Relaxed surfaces of RuN2 (Pnnm)

Miller indices refer to the conventional cell with roughly a = 4.1 Å, b = 4.9 Å, c = 2.7 Å. A slab's termination, or an adsorbate's site, needn't be the most stable one. Unless it was free, the lattice is the bulk crystal's, which may come from another functional.

A (101) slab with N added as an adsorbate (33 N and 16 Ru atoms), relaxed in RPBE with the first 24 atoms held:
49
Lattice="4.936 4.9432 0 -4.936 4.9432 0 0 0 21.8142" pbc="T T F"
N -0.442 4.33 6.068
N -2.026 6.801 6.068
N 2.91 6.801 6.068
N -0.442 9.273 6.068
Ru -0.047 1.393 6.304
N 0.475 3.447 6.317
Ru -2.421 3.865 6.304
Ru 2.515 3.865 6.304
N -2.943 5.919 6.317
N 1.993 5.919 6.317
Ru -0.047 6.336 6.304
N 0.475 8.391 6.317
N -0.423 0.971 8.227
N -2.045 3.442 8.227
N 2.891 3.442 8.227
N -0.423 5.914 8.227
Ru -0.011 3.037 8.579
Ru -2.457 5.508 8.579
Ru 2.479 5.508 8.579
Ru -0.011 7.98 8.579
N 1.989 2.602 8.83
N -4.457 5.073 8.83
N 0.479 5.073 8.83
N 1.989 7.545 8.83
N -0.424 2.474 10.515
N -1.986 4.991 10.489
N 2.952 5.002 10.498
N -0.45 7.444 10.466
Ru 0.019 4.546 10.717
Ru 2.485 7.012 10.741
Ru -2.485 7.034 10.776
Ru 0.024 9.515 10.753
N 0.472 1.623 11.022
N -2.888 4.165 11.097
N 2.042 4.15 11.086
N 0.446 6.599 11.051
Ru 2.366 3.748 13.027
Ru -2.547 3.768 13.033
N -0.525 4.156 12.992
Ru -0.005 6.244 12.969
N -2.084 6.644 13.014
N 2.861 6.667 13.047
N -0.537 9.131 13
N 1.943 5.759 13.231
N 0.401 8.243 13.178
N 0.413 3.324 13.251
N -2.935 5.719 13.347
Ru -0.066 1.27 13.63
N -0.189 1.257 15.257

A (101) slab with N added as an adsorbate (33 N and 16 Ru atoms), relaxed in RPBE with the first 24 atoms held:
49
Lattice="4.936 4.9432 0 -4.936 4.9432 0 0 0 21.8142" pbc="T T F"
N -0.442 4.33 6.068
N -2.026 6.801 6.068
N 2.91 6.801 6.068
N -0.442 9.273 6.068
Ru -0.047 1.393 6.304
N 0.475 3.447 6.317
Ru -2.421 3.865 6.304
Ru 2.515 3.865 6.304
N -2.943 5.919 6.317
N 1.993 5.919 6.317
Ru -0.047 6.336 6.304
N 0.475 8.391 6.317
N -0.423 0.971 8.227
N -2.045 3.442 8.227
N 2.891 3.442 8.227
N -0.423 5.914 8.227
Ru -0.011 3.037 8.579
Ru -2.457 5.508 8.579
Ru 2.479 5.508 8.579
Ru -0.011 7.98 8.579
N 1.989 2.602 8.83
N -4.457 5.073 8.83
N 0.479 5.073 8.83
N 1.989 7.545 8.83
N -0.48 2.522 10.478
N -1.973 4.989 10.518
N 2.967 4.991 10.495
N -0.474 7.466 10.467
Ru 0.033 4.555 10.734
Ru 2.454 7.049 10.715
Ru 0.04 9.486 10.746
Ru -2.469 6.989 10.852
N 0.377 1.662 11.096
N -2.858 4.089 11.104
N 2.049 4.188 11.095
N 0.426 6.605 11.059
N -1.726 6.873 12.674
Ru 2.497 3.717 13.005
N -0.431 4.193 12.997
Ru 0.028 6.272 13.008
N -0.391 9.132 12.953
Ru 0.141 1.37 13.065
Ru -2.446 3.677 13.09
N 0.5 3.33 13.226
N 3.041 6.655 13.199
N 0.48 8.203 13.201
N 2.158 5.76 13.363
N -3.826 5.6 14.835
N -3.023 4.78 14.934

A (101) slab (32 N and 16 Ru atoms), relaxed in RPBE with the first 24 atoms held:
48
Lattice="4.936 4.9432 0 -4.936 4.9432 0 0 0 21.8142" pbc="T T F"
N -0.442 4.33 6.068
N -2.026 6.801 6.068
N 2.91 6.801 6.068
N -0.442 9.273 6.068
Ru -0.047 1.393 6.304
N 0.475 3.447 6.317
Ru -2.421 3.865 6.304
Ru 2.515 3.865 6.304
N -2.943 5.919 6.317
N 1.993 5.919 6.317
Ru -0.047 6.336 6.304
N 0.475 8.391 6.317
N -0.423 0.971 8.227
N -2.045 3.442 8.227
N 2.891 3.442 8.227
N -0.423 5.914 8.227
Ru -0.011 3.037 8.579
Ru -2.457 5.508 8.579
Ru 2.479 5.508 8.579
Ru -0.011 7.98 8.579
N 1.989 2.602 8.83
N -4.457 5.073 8.83
N 0.479 5.073 8.83
N 1.989 7.545 8.83
N -0.482 2.514 10.485
N -1.986 4.987 10.484
N 2.95 4.987 10.484
N -0.482 7.458 10.484
Ru 0.013 4.548 10.734
Ru -2.481 7.02 10.734
Ru 2.455 7.02 10.734
Ru 0.013 9.492 10.734
N 0.419 1.672 11.089
N -2.887 4.145 11.088
N 2.05 4.145 11.088
N 0.419 6.616 11.088
Ru 0.044 1.252 13.012
Ru -2.515 3.725 13.011
Ru 2.421 3.726 13.011
N -0.479 4.141 12.999
Ru 0.044 6.196 13.011
N -1.992 6.614 12.999
N 2.944 6.615 12.999
N -0.479 9.084 12.999
N 0.438 3.259 13.249
N -2.91 5.732 13.247
N 2.026 5.732 13.246
N 0.437 8.202 13.248

A (101) slab (16 N and 8 Ru atoms), relaxed in r2SCAN:
24
Lattice="4.8886 0 0 0 4.8858 0 0 0 21.7342" pbc="T T F"
N 2.882 1.83 7.331
N 4.451 4.272 7.331
N 1.974 0.955 7.587
Ru 4.844 1.37 7.554
N 0.47 3.398 7.587
Ru 2.488 3.812 7.554
N 4.467 0.967 9.452
N 2.866 3.409 9.452
Ru 2.456 0.572 9.797
Ru 4.876 3.015 9.797
N 0.473 0.14 10.054
N 1.971 2.583 10.054
N 2.917 0.048 11.68
N 4.416 2.491 11.68
Ru 2.432 2.059 11.937
Ru 0.012 4.502 11.937
N 0.421 1.665 12.282
N 2.023 4.107 12.282
N 2.914 1.676 14.148
N 4.419 4.119 14.148
Ru 0.044 1.261 14.18
Ru 2.4 3.704 14.18
N 2.007 0.801 14.403
N 0.438 3.244 14.403

A (101) slab with H added as an adsorbate (1 H, 32 N and 16 Ru atoms), relaxed in r2SCAN with the first 24 atoms held:
49
Lattice="4.8886 4.8858 0 -4.8886 4.8858 0 0 0 21.7342" pbc="T T F"
N -0.438 4.272 6.081
N -2.007 6.715 6.081
N 2.882 6.715 6.081
N -0.438 9.158 6.081
Ru -0.044 1.37 6.304
N 0.47 3.398 6.337
Ru -2.4 3.812 6.304
Ru 2.488 3.812 6.304
N -2.914 5.841 6.337
N 1.974 5.841 6.337
Ru -0.044 6.255 6.304
N 0.47 8.284 6.337
N -0.421 0.967 8.202
N -2.023 3.409 8.202
N 2.866 3.409 8.202
N -0.421 5.852 8.202
Ru -0.012 3.015 8.547
Ru -2.432 5.458 8.547
Ru 2.456 5.458 8.547
Ru -0.012 7.901 8.547
N 1.971 2.583 8.804
N -4.416 5.026 8.804
N 0.473 5.026 8.804
N 1.971 7.469 8.804
N -0.479 2.511 10.44
N -1.989 4.928 10.436
N 2.894 4.935 10.434
N -0.481 7.38 10.427
Ru -0.024 4.492 10.745
Ru -2.462 6.948 10.696
Ru 2.424 6.945 10.688
Ru -0.003 9.41 10.684
N 0.422 1.661 11.032
N -2.891 4.105 11.026
N 2.007 4.103 11.046
N 0.418 6.572 11.031
N -0.526 4.139 12.772
Ru 0.028 1.184 12.903
Ru -2.502 3.678 12.918
Ru 2.423 3.673 12.914
Ru 0.027 6.115 12.9
N -1.992 6.538 12.894
N 2.904 6.527 12.89
N -0.485 8.979 12.884
N -2.899 5.655 13.149
N 1.995 5.654 13.154
N 0.417 8.105 13.186
N 0.395 3.223 13.385
H 0.28 3.327 14.398

A (101) slab with H added as an adsorbate (1 H, 32 N and 16 Ru atoms), relaxed in r2SCAN with the first 24 atoms held:
49
Lattice="4.8886 4.8858 0 -4.8886 4.8858 0 0 0 21.7342" pbc="T T F"
N -0.438 4.272 6.081
N -2.007 6.715 6.081
N 2.882 6.715 6.081
N -0.438 9.158 6.081
Ru -0.044 1.37 6.304
N 0.47 3.398 6.337
Ru -2.4 3.812 6.304
Ru 2.488 3.812 6.304
N -2.914 5.841 6.337
N 1.974 5.841 6.337
Ru -0.044 6.255 6.304
N 0.47 8.284 6.337
N -0.421 0.967 8.202
N -2.023 3.409 8.202
N 2.866 3.409 8.202
N -0.421 5.852 8.202
Ru -0.012 3.015 8.547
Ru -2.432 5.458 8.547
Ru 2.456 5.458 8.547
Ru -0.012 7.901 8.547
N 1.971 2.583 8.804
N -4.416 5.026 8.804
N 0.473 5.026 8.804
N 1.971 7.469 8.804
N -0.44 2.481 10.435
N -1.981 4.928 10.431
N 2.911 4.941 10.437
N -0.452 7.368 10.418
Ru 0.005 4.501 10.679
Ru 2.445 6.95 10.686
Ru -2.448 6.962 10.701
Ru 0.008 9.429 10.727
N 0.451 1.651 10.996
N -2.877 4.112 11.041
N 2.014 4.108 11.022
N 0.439 6.551 11.016
Ru -2.511 3.664 12.935
Ru 2.356 3.655 12.916
N -0.497 4.07 12.891
Ru 0.012 6.12 12.902
N -2.032 6.516 12.904
N 2.879 6.515 12.925
N -0.499 8.973 12.981
Ru 0.011 1.193 13.062
N 0.407 3.215 13.137
N 1.962 5.657 13.141
N -2.925 5.643 13.19
N 0.401 8.077 13.152
H -0.157 1.197 14.683

A (101) slab with O added as an adsorbate (32 N, 1 O and 16 Ru atoms), relaxed in r2SCAN with the first 24 atoms held:
49
Lattice="4.8886 4.8858 0 -4.8886 4.8858 0 0 0 21.7342" pbc="T T F"
N -0.438 4.272 6.081
N -2.007 6.715 6.081
N 2.882 6.715 6.081
N -0.438 9.158 6.081
Ru -0.044 1.37 6.304
N 0.47 3.398 6.337
Ru -2.4 3.812 6.304
Ru 2.488 3.812 6.304
N -2.914 5.841 6.337
N 1.974 5.841 6.337
Ru -0.044 6.255 6.304
N 0.47 8.284 6.337
N -0.421 0.967 8.202
N -2.023 3.409 8.202
N 2.866 3.409 8.202
N -0.421 5.852 8.202
Ru -0.012 3.015 8.547
Ru -2.432 5.458 8.547
Ru 2.456 5.458 8.547
Ru -0.012 7.901 8.547
N 1.971 2.583 8.804
N -4.416 5.026 8.804
N 0.473 5.026 8.804
N 1.971 7.469 8.804
N -0.457 2.487 10.433
N 2.927 4.936 10.42
N -0.457 7.369 10.435
N -1.968 4.944 10.46
Ru 0.021 4.489 10.682
Ru -2.437 6.936 10.71
Ru 2.446 6.951 10.688
Ru 0.025 9.388 10.693
N 0.435 1.656 11.044
N 2.027 4.124 11.023
N 0.441 6.551 11.036
N -2.865 4.089 11.052
N -0.481 4.105 12.849
N -1.96 6.615 12.77
Ru 0.013 1.278 12.943
Ru 2.394 3.75 12.914
Ru 0.023 6.137 12.927
N 2.887 6.578 12.864
N -0.464 9.003 12.903
Ru -2.497 3.626 12.959
N 0.431 3.251 13.121
N 1.974 5.686 13.141
N 0.419 8.112 13.157
N -2.92 5.871 13.343
O -2.516 5.128 14.378

A (101) slab with O added as an adsorbate (32 N, 1 O and 16 Ru atoms), relaxed in r2SCAN with the first 24 atoms held:
49
Lattice="4.8886 4.8858 0 -4.8886 4.8858 0 0 0 21.7342" pbc="T T F"
N -0.438 4.272 6.081
N -2.007 6.715 6.081
N 2.882 6.715 6.081
N -0.438 9.158 6.081
Ru -0.044 1.37 6.304
N 0.47 3.398 6.337
Ru -2.4 3.812 6.304
Ru 2.488 3.812 6.304
N -2.914 5.841 6.337
N 1.974 5.841 6.337
Ru -0.044 6.255 6.304
N 0.47 8.284 6.337
N -0.421 0.967 8.202
N -2.023 3.409 8.202
N 2.866 3.409 8.202
N -0.421 5.852 8.202
Ru -0.012 3.015 8.547
Ru -2.432 5.458 8.547
Ru 2.456 5.458 8.547
Ru -0.012 7.901 8.547
N 1.971 2.583 8.804
N -4.416 5.026 8.804
N 0.473 5.026 8.804
N 1.971 7.469 8.804
N -0.458 2.485 10.421
N -1.971 4.938 10.434
N 2.914 4.932 10.426
N -0.439 7.361 10.468
Ru 0.019 4.517 10.699
Ru -2.441 6.932 10.685
Ru 2.425 6.953 10.718
Ru 0.009 9.387 10.67
N 0.429 1.649 11.005
N -2.871 4.1 11.02
N 2.019 4.115 11.027
N 0.429 6.525 11.066
Ru 0.039 1.263 12.908
Ru -2.5 3.691 12.924
Ru 2.41 3.7 12.917
N -0.463 4.106 12.899
N -2.005 6.56 12.85
N 2.876 6.552 12.861
N -0.454 8.98 12.868
N 0.452 3.231 13.102
N -2.898 5.671 13.111
N 2.005 5.646 13.18
N 0.468 8.152 13.15
Ru 0.019 6.117 13.288
O -0.265 6.182 14.974

A (101) slab with N added as an adsorbate (33 N and 16 Ru atoms), relaxed in r2SCAN with the first 24 atoms held:
49
Lattice="4.8886 4.8858 0 -4.8886 4.8858 0 0 0 21.7342" pbc="T T F"
N -0.438 4.272 6.081
N -2.007 6.715 6.081
N 2.882 6.715 6.081
N -0.438 9.158 6.081
Ru -0.044 1.37 6.304
N 0.47 3.398 6.337
Ru -2.4 3.812 6.304
Ru 2.488 3.812 6.304
N -2.914 5.841 6.337
N 1.974 5.841 6.337
Ru -0.044 6.255 6.304
N 0.47 8.284 6.337
N -0.421 0.967 8.202
N -2.023 3.409 8.202
N 2.866 3.409 8.202
N -0.421 5.852 8.202
Ru -0.012 3.015 8.547
Ru -2.432 5.458 8.547
Ru 2.456 5.458 8.547
Ru -0.012 7.901 8.547
N 1.971 2.583 8.804
N -4.416 5.026 8.804
N 0.473 5.026 8.804
N 1.971 7.469 8.804
N -1.968 4.937 10.432
N 2.921 4.951 10.443
N -0.447 7.363 10.412
N -0.424 2.455 10.464
Ru 0.021 4.496 10.668
Ru 2.457 6.932 10.692
Ru -2.462 6.962 10.727
Ru 0.023 9.411 10.708
N 0.464 1.616 10.979
N -2.861 4.131 11.041
N 2.019 4.109 11.027
N 0.438 6.532 10.998
Ru 2.348 3.732 12.944
Ru -2.519 3.751 12.949
N -0.518 4.141 12.901
Ru -0.004 6.199 12.898
N -2.056 6.595 12.92
N 2.842 6.614 12.924
N -0.528 9.055 12.893
N 0.412 3.313 13.138
N 1.93 5.716 13.134
N 0.4 8.173 13.086
N -2.906 5.678 13.245
Ru -0.064 1.284 13.493
N -0.197 1.288 15.101

A (101) slab with N added as an adsorbate (33 N and 16 Ru atoms), relaxed in r2SCAN with the first 24 atoms held:
49
Lattice="4.8886 4.8858 0 -4.8886 4.8858 0 0 0 21.7342" pbc="T T F"
N -0.438 4.272 6.081
N -2.007 6.715 6.081
N 2.882 6.715 6.081
N -0.438 9.158 6.081
Ru -0.044 1.37 6.304
N 0.47 3.398 6.337
Ru -2.4 3.812 6.304
Ru 2.488 3.812 6.304
N -2.914 5.841 6.337
N 1.974 5.841 6.337
Ru -0.044 6.255 6.304
N 0.47 8.284 6.337
N -0.421 0.967 8.202
N -2.023 3.409 8.202
N 2.866 3.409 8.202
N -0.421 5.852 8.202
Ru -0.012 3.015 8.547
Ru -2.432 5.458 8.547
Ru 2.456 5.458 8.547
Ru -0.012 7.901 8.547
N 1.971 2.583 8.804
N -4.416 5.026 8.804
N 0.473 5.026 8.804
N 1.971 7.469 8.804
N -0.481 2.498 10.426
N -1.99 4.928 10.436
N 2.903 4.923 10.43
N -0.472 7.387 10.469
Ru 0 4.504 10.674
Ru -2.465 6.923 10.68
Ru 2.419 6.944 10.698
Ru -0.005 9.375 10.718
N 0.418 1.681 11.024
N -2.876 4.087 11.05
N 2.004 4.111 11.028
N 0.418 6.515 11.052
N -1.976 6.538 12.81
N -0.48 9.115 12.774
Ru 0.06 1.294 12.906
Ru -2.438 3.706 12.948
Ru 2.441 3.696 12.91
N -0.418 4.145 12.901
N 2.92 6.559 12.89
Ru 0.07 6.103 12.999
N -2.868 5.677 13.109
N 0.487 3.255 13.153
N 2.046 5.656 13.153
N 0.465 8.26 13.405
N -0.024 7.505 14.331

A (101) slab with N added as an adsorbate (33 N and 16 Ru atoms), relaxed in r2SCAN with the first 24 atoms held:
49
Lattice="4.8886 4.8858 0 -4.8886 4.8858 0 0 0 21.7342" pbc="T T F"
N -0.438 4.272 6.081
N -2.007 6.715 6.081
N 2.882 6.715 6.081
N -0.438 9.158 6.081
Ru -0.044 1.37 6.304
N 0.47 3.398 6.337
Ru -2.4 3.812 6.304
Ru 2.488 3.812 6.304
N -2.914 5.841 6.337
N 1.974 5.841 6.337
Ru -0.044 6.255 6.304
N 0.47 8.284 6.337
N -0.421 0.967 8.202
N -2.023 3.409 8.202
N 2.866 3.409 8.202
N -0.421 5.852 8.202
Ru -0.012 3.015 8.547
Ru -2.432 5.458 8.547
Ru 2.456 5.458 8.547
Ru -0.012 7.901 8.547
N 1.971 2.583 8.804
N -4.416 5.026 8.804
N 0.473 5.026 8.804
N 1.971 7.469 8.804
N -0.48 2.505 10.416
N 2.926 4.936 10.443
N -0.47 7.383 10.421
N -1.973 4.929 10.454
Ru 0.018 4.501 10.682
Ru 2.421 6.963 10.671
Ru 0.03 9.38 10.695
Ru -2.447 6.916 10.79
N 0.391 1.65 11.01
N 2.018 4.137 11.037
N 0.42 6.538 11.016
N -2.848 4.065 11.062
N -1.735 6.764 12.62
Ru 0.128 1.331 12.899
Ru 2.455 3.66 12.916
N -0.418 4.149 12.87
Ru 0.033 6.201 12.941
N -0.388 9.045 12.9
N 3.026 6.555 13.038
N 0.485 3.271 13.113
Ru -2.419 3.66 13.06
N 2.132 5.688 13.227
N 0.469 8.121 13.172
N -2.235 3.616 15.011
N -2.139 3.626 16.119

A (101) slab (32 N and 16 Ru atoms), relaxed in r2SCAN with the first 24 atoms held:
48
Lattice="4.8886 4.8858 0 -4.8886 4.8858 0 0 0 21.7342" pbc="T T F"
N -0.438 4.272 6.081
N -2.007 6.715 6.081
N 2.882 6.715 6.081
N -0.438 9.158 6.081
Ru -0.044 1.37 6.304
N 0.47 3.398 6.337
Ru -2.4 3.812 6.304
Ru 2.488 3.812 6.304
N -2.914 5.841 6.337
N 1.974 5.841 6.337
Ru -0.044 6.255 6.304
N 0.47 8.284 6.337
N -0.421 0.967 8.202
N -2.023 3.409 8.202
N 2.866 3.409 8.202
N -0.421 5.852 8.202
Ru -0.012 3.015 8.547
Ru -2.432 5.458 8.547
Ru 2.456 5.458 8.547
Ru -0.012 7.901 8.547
N 1.971 2.583 8.804
N -4.416 5.026 8.804
N 0.473 5.026 8.804
N 1.971 7.469 8.804
N -0.476 2.491 10.431
N -1.972 4.934 10.432
N 2.917 4.935 10.432
N -0.477 7.376 10.431
Ru 0.01 4.5 10.687
Ru -2.459 6.944 10.687
Ru 2.429 6.943 10.687
Ru 0.011 9.387 10.686
N 0.418 1.664 11.033
N -2.867 4.109 11.034
N 2.023 4.108 11.033
N 0.416 6.551 11.034
Ru 0.038 1.26 12.93
Ru -2.493 3.704 12.93
Ru 2.396 3.706 12.93
N -0.479 4.118 12.897
Ru 0.038 6.148 12.931
N -1.979 6.564 12.902
N 2.91 6.564 12.9
N -0.478 9.005 12.899
N 0.43 3.245 13.153
N -2.887 5.69 13.155
N 2.001 5.689 13.154
N 0.43 8.13 13.155

A (110) slab (12 N and 6 Ru atoms), relaxed in RPBE with the first 11 atoms held:
18
Lattice="2.7389 0 0 0 6.4263 0 0 0 23.3266" pbc="T T F"
N 0 0.081 6.006
N 0 1.236 6.165
N 1.369 3.902 7.072
Ru 1.369 2.12 7.629
Ru 0 5.151 7.572
N 1.369 0.186 8.545
N 0 2.709 9.121
N 0 4.04 9.313
N 1.369 0.136 9.889
Ru 0 1.479 10.797
Ru 1.369 4.692 10.797
N 1.369 2.807 11.709
N 0 5.334 12.253
N 0 0.26 12.52
N 1.369 2.754 13.029
Ru 1.369 0.873 13.953
Ru 0 4.17 13.977
N 1.369 5.474 14.501

A (110) slab (12 N and 6 Ru atoms), relaxed in RPBE with the first 10 atoms held:
18
Lattice="2.7389 0 0 0 6.4263 0 0 0 23.3266" pbc="T T F"
N 1.369 5.489 6.309
Ru 0 4.183 6.838
Ru 1.369 0.889 6.865
N 1.369 2.767 7.8
N 0 0.267 8.295
N 0 5.344 8.545
N 1.369 2.821 9.121
Ru 0 1.479 10.029
Ru 1.369 4.692 10.029
N 1.369 0.136 10.938
N 0 4.051 11.45
N 0 2.677 11.718
N 1.369 0.195 12.249
Ru 1.369 2.128 13.181
Ru 0 5.156 13.22
N 1.369 3.914 13.719
N 0 1.231 14.65
N 0 0.075 14.803

A (110) slab with H added as an adsorbate (1 H, 24 N and 12 Ru atoms), relaxed in RPBE with the first 20 atoms held:
37
Lattice="5.4778 0 0 0 6.4263 0 0 0 23.3266" pbc="T T F"
N 1.369 5.489 6.309
N 4.108 5.489 6.309
Ru 0 4.183 6.838
Ru 2.739 4.183 6.838
Ru 1.369 0.889 6.865
Ru 4.108 0.889 6.865
N 1.369 2.767 7.8
N 4.108 2.767 7.8
N 0 0.267 8.295
N 2.739 0.267 8.295
N 0 5.344 8.545
N 2.739 5.344 8.545
N 1.369 2.821 9.121
N 4.108 2.821 9.121
Ru 0 1.479 10.029
Ru 2.739 1.479 10.029
Ru 1.369 4.692 10.029
Ru 4.108 4.692 10.029
N 1.369 0.136 10.938
N 4.108 0.136 10.938
N 0.015 4.085 11.499
N 2.724 4.085 11.499
N 0.019 2.717 11.725
N 2.72 2.717 11.725
N 1.369 0.198 12.257
N 4.108 0.211 12.253
Ru 1.369 2.02 13.084
Ru 4.108 2.128 13.146
Ru 2.758 5.243 13.262
Ru 5.458 5.243 13.262
N 4.108 3.888 13.718
N 1.369 3.872 13.96
H 1.369 3.854 14.987
N 2.752 6.101 15.074
N 5.465 6.101 15.074
N 0.009 6.363 16.168
N 2.73 6.363 16.168

A (110) slab with H added as an adsorbate (1 H, 24 N and 12 Ru atoms), relaxed in RPBE with the first 22 atoms held:
37
Lattice="5.4778 0 0 0 6.4263 0 0 0 23.3266" pbc="T T F"
N 0 0.081 6.006
N 2.739 0.081 6.006
N 0 1.236 6.165
N 2.739 1.236 6.165
N 1.369 3.902 7.072
N 4.108 3.902 7.072
Ru 1.369 2.12 7.629
Ru 4.108 2.12 7.629
Ru 0 5.151 7.572
Ru 2.739 5.151 7.572
N 1.369 0.186 8.545
N 4.108 0.186 8.545
N 0 2.709 9.121
N 2.739 2.709 9.121
N 0 4.04 9.313
N 2.739 4.04 9.313
N 1.369 0.136 9.889
N 4.108 0.136 9.889
Ru 0 1.479 10.797
Ru 2.739 1.479 10.797
Ru 1.369 4.692 10.797
Ru 4.108 4.692 10.797
N 1.375 2.803 11.712
N 4.103 2.803 11.712
N 2.739 5.361 12.248
N 0 5.347 12.258
N 0 0.277 12.524
N 2.739 0.276 12.507
N 1.364 2.762 13.03
N 4.114 2.762 13.03
Ru 0 4.193 13.948
Ru 1.344 0.885 13.984
Ru 4.133 0.885 13.984
Ru 2.739 4.197 13.961
N 1.371 5.476 14.498
N 4.106 5.476 14.498
H 5.477 1.332 15.115

A (110) slab (24 N and 12 Ru atoms), relaxed in RPBE with the first 20 atoms held:
36
Lattice="5.4778 0 0 0 6.4263 0 0 0 23.3266" pbc="T T F"
N 1.369 5.489 6.309
N 4.108 5.489 6.309
Ru 0 4.183 6.838
Ru 2.739 4.183 6.838
Ru 1.369 0.889 6.865
Ru 4.108 0.889 6.865
N 1.369 2.767 7.8
N 4.108 2.767 7.8
N 0 0.267 8.295
N 2.739 0.267 8.295
N 0 5.344 8.545
N 2.739 5.344 8.545
N 1.369 2.821 9.121
N 4.108 2.821 9.121
Ru 0 1.479 10.029
Ru 2.739 1.479 10.029
Ru 1.369 4.692 10.029
Ru 4.108 4.692 10.029
N 1.369 0.136 10.938
N 4.108 0.136 10.938
N 0 4.073 11.481
N 2.738 4.073 11.481
N 2.74 2.703 11.717
N 5.477 2.703 11.717
N 1.369 0.2 12.251
N 4.108 0.199 12.251
Ru 1.369 2.09 13.143
Ru 4.108 2.09 13.144
Ru 0 5.204 13.255
Ru 2.739 5.204 13.255
N 1.369 3.857 13.723
N 4.108 3.857 13.722
N 0 6.034 15.127
N 2.739 6.034 15.127
N 0.002 6.274 16.222
N 2.737 6.274 16.222

A (110) slab with CO added as an adsorbate (1 C, 24 N, 1 O and 12 Ru atoms), relaxed in RPBE with the first 22 atoms held:
38
Lattice="5.4778 0 0 0 6.4263 0 0 0 23.3266" pbc="T T F"
N 0 0.081 6.006
N 2.739 0.081 6.006
N 0 1.236 6.165
N 2.739 1.236 6.165
N 1.369 3.902 7.072
N 4.108 3.902 7.072
Ru 1.369 2.12 7.629
Ru 4.108 2.12 7.629
Ru 0 5.151 7.572
Ru 2.739 5.151 7.572
N 1.369 0.186 8.545
N 4.108 0.186 8.545
N 0 2.709 9.121
N 2.739 2.709 9.121
N 0 4.04 9.313
N 2.739 4.04 9.313
N 1.369 0.136 9.889
N 4.108 0.136 9.889
Ru 0 1.479 10.797
Ru 2.739 1.479 10.797
Ru 1.369 4.692 10.797
Ru 4.108 4.692 10.797
N 1.362 2.797 11.711
N 4.103 2.798 11.715
N 0.004 5.365 12.249
N 2.733 5.361 12.239
N 0.027 0.282 12.511
N 2.733 0.286 12.52
N 1.36 2.751 13.032
N 4.102 2.77 13.033
Ru 2.715 4.191 13.934
Ru 5.477 4.215 13.945
Ru 1.35 0.89 13.989
Ru 4.087 0.896 14.01
N 4.092 5.429 14.488
N 1.372 5.482 14.5
C 4.936 1.435 15.664
O 5.337 1.65 16.742
